Relaxed surfaces of SSePb2 (R-3m)

Miller indices refer to the conventional cell with roughly a = 4.3 Å, c = 21.0 Å. A slab's termination, or an adsorbate's site, needn't be the most stable one. Unless it was free, the lattice is the bulk crystal's, which may come from another functional.

A (10-14) slab (10 Pb, 5 S and 5 Se atoms), relaxed in r2SCAN:
20
Lattice="4.2967 0 0 0 8.5938 0 0 0 26.6487" pbc="T T F"
Se 2.148 2.094 7.296
Pb 0 4.453 7.338
Pb 0 0.035 7.379
S 2.148 6.374 7.396
Pb 2.148 2.101 10.228
Se 0 4.282 10.243
Pb 2.148 6.51 10.202
S 0 8.58 10.171
Pb 0 0.06 13.287
S 2.148 2.148 13.324
Se 2.148 6.445 13.324
Pb 0 4.236 13.362
Se 0 0.014 16.406
Pb 2.148 2.196 16.421
Pb 2.148 6.38 16.447
S 0 4.31 16.478
Pb 0 4.262 19.27
S 2.148 6.516 19.253
Pb 0 8.437 19.31
Se 2.148 2.202 19.352

A (21-34) slab (16 Pb, 8 S and 8 Se atoms), relaxed in r2SCAN:
32
Lattice="7.4425 0 0 2.4806 11.0942 0 0 0 23.965" pbc="T T F"
Se 3.697 1.599 7.265
Pb 2.414 4.573 7.42
Pb 7.537 10.048 7.4
S 8.698 7.163 7.451
Pb 6.053 2.679 8.516
Se 4.842 5.49 8.574
Pb 3.51 8.282 8.585
S 9.756 11.008 8.636
Pb 2.464 1.176 9.768
S 1.353 3.917 9.843
Pb 7.532 6.672 9.848
Se 6.289 9.45 9.885
Se 5.003 2.229 11.121
S 2.525 7.779 11.096
Pb 3.675 5.022 11.228
Pb 8.75 10.518 11.236
Pb 7.489 3.299 12.737
Pb 4.894 8.897 12.729
Se 6.16 6.092 12.844
S 1.196 0.542 12.869
Pb 3.631 1.648 14.117
S 2.368 4.403 14.122
Se 7.355 9.965 14.08
Pb 8.7 7.145 14.197
S 3.888 8.407 15.329
Pb 0.211 0.038 15.38
Se 6.321 2.831 15.391
Pb 5.11 5.641 15.449
S 2.466 1.157 16.514
Pb 1.307 3.747 16.545
Pb 6.107 9.367 16.565
Se 7.467 6.722 16.7

A (10-17) slab (28 Pb, 14 S and 14 Se atoms), relaxed in r2SCAN:
56
Lattice="8.5935 0 0 -2.1484 11.1635 0 0 0 30.7925" pbc="T T F"
Se 0.007 6.602 7.302
Pb 1.934 4.64 7.945
Pb 6.663 4.63 7.906
S 0.001 2.751 8.434
S 4.313 2.397 8.587
Pb 2.286 0.532 8.984
Pb 6.337 0.544 9.057
Se 2.179 9.589 9.513
Se 6.424 9.492 9.601
Pb -0.024 7.51 9.983
Pb 4.344 7.595 10.245
S 2.135 5.302 10.615
S 6.442 5.352 10.556
Pb 4.291 3.416 11.148
Pb 0.009 3.414 11.242
Se 2.125 1.206 11.748
Se 6.457 1.208 11.882
Pb 6.482 10.285 12.413
Pb 2.117 10.283 12.48
S 4.268 8.21 12.926
S 0.02 8.267 13.181
Pb 2.111 6.246 13.609
Pb 6.48 6.238 13.653
Se -0.016 4.137 14.298
Se 4.312 4.123 14.329
Pb 2.169 2.019 14.932
Pb 6.413 1.974 14.857
S 4.32 0.006 15.347
S 6.422 11.158 15.445
Pb -0.021 9.144 15.861
Pb 4.329 9.19 15.936
Se 2.164 7.026 16.495
Se 6.43 7.04 16.464
Pb 4.262 4.925 17.14
Pb 0.038 4.917 17.184
S 2.128 2.897 17.611
S 6.474 2.953 17.866
Pb 0.031 0.88 18.312
Pb 4.26 0.878 18.379
Se 4.285 9.955 18.911
Se 0.023 9.957 19.045
Pb 2.139 7.749 19.551
Pb 6.451 7.747 19.645
S 4.3 5.812 20.237
S 0.014 5.862 20.177
Pb 6.398 3.569 20.547
Pb 2.172 3.653 20.81
Se 4.318 1.672 21.192
Se -0.03 1.574 21.279
Pb 4.405 10.619 21.735
Pb -0.138 10.631 21.809
S 6.428 8.766 22.206
S 2.148 8.413 22.359
Pb 0.214 6.523 22.848
Pb 4.079 6.534 22.887
Se 2.141 4.562 23.49

A (11-26) slab (28 Pb, 14 S and 14 Se atoms), relaxed in r2SCAN:
56
Lattice="8.5938 0 0 -4.2966 14.2507 0 0 0 27.3134" pbc="T T F"
Pb 4.153 3.655 7.496
Pb -2.109 10.879 7.597
Se 6.322 2.014 8.112
Se 4.375 9.169 8.202
S 2.27 1.96 8.284
S -0.192 9.165 8.301
Pb 0.006 0.065 9.123
Pb 4.274 0.169 9.087
Pb 1.982 7.166 9.12
Pb -2.14 7.341 9.168
Se 4.192 5.188 9.939
S -2.234 12.302 9.982
S 0.036 5.271 10.114
Se 2.204 12.351 10.074
Pb 2.006 3.254 10.816
Pb 6.53 3.262 10.808
Pb 0.015 10.381 10.851
Pb 4.281 10.387 10.869
S -0.044 1.209 11.546
Se 2.102 8.337 11.658
Se 4.322 1.253 11.779
S -2.129 8.341 11.784
Pb -0.086 6.405 12.628
Pb 2.198 13.575 12.655
Pb 4.368 6.414 12.828
Pb -2.196 13.524 12.76
S 6.373 4.53 13.583
Se -0.043 11.706 13.648
Se 2.193 4.488 13.666
S 4.371 11.665 13.731
Pb -2.218 9.78 14.485
Pb 4.346 2.67 14.554
Pb -0.048 2.619 14.658
Pb 2.236 9.79 14.685
Se 2.125 0.691 15.535
S 4.279 7.853 15.529
Se 0.049 7.857 15.655
S 6.491 0.735 15.767
Pb 6.463 5.807 16.444
Pb 2.135 5.813 16.462
Pb 0.144 12.941 16.497
Pb 4.214 12.932 16.506
Se -0.053 3.844 17.239
S 2.114 10.923 17.199
S 4.384 3.892 17.332
Se -2.042 11.007 17.374
Pb 4.29 8.853 18.145
Pb 2.173 1.775 18.226
Pb 6.441 1.879 18.19
Pb 0.168 9.029 18.194
S 2.342 7.029 19.012
S -0.119 14.235 19.029
Se 6.369 7.026 19.111
Se -4.172 14.181 19.201
Pb 4.259 5.316 19.717
Pb -2.003 12.539 19.817
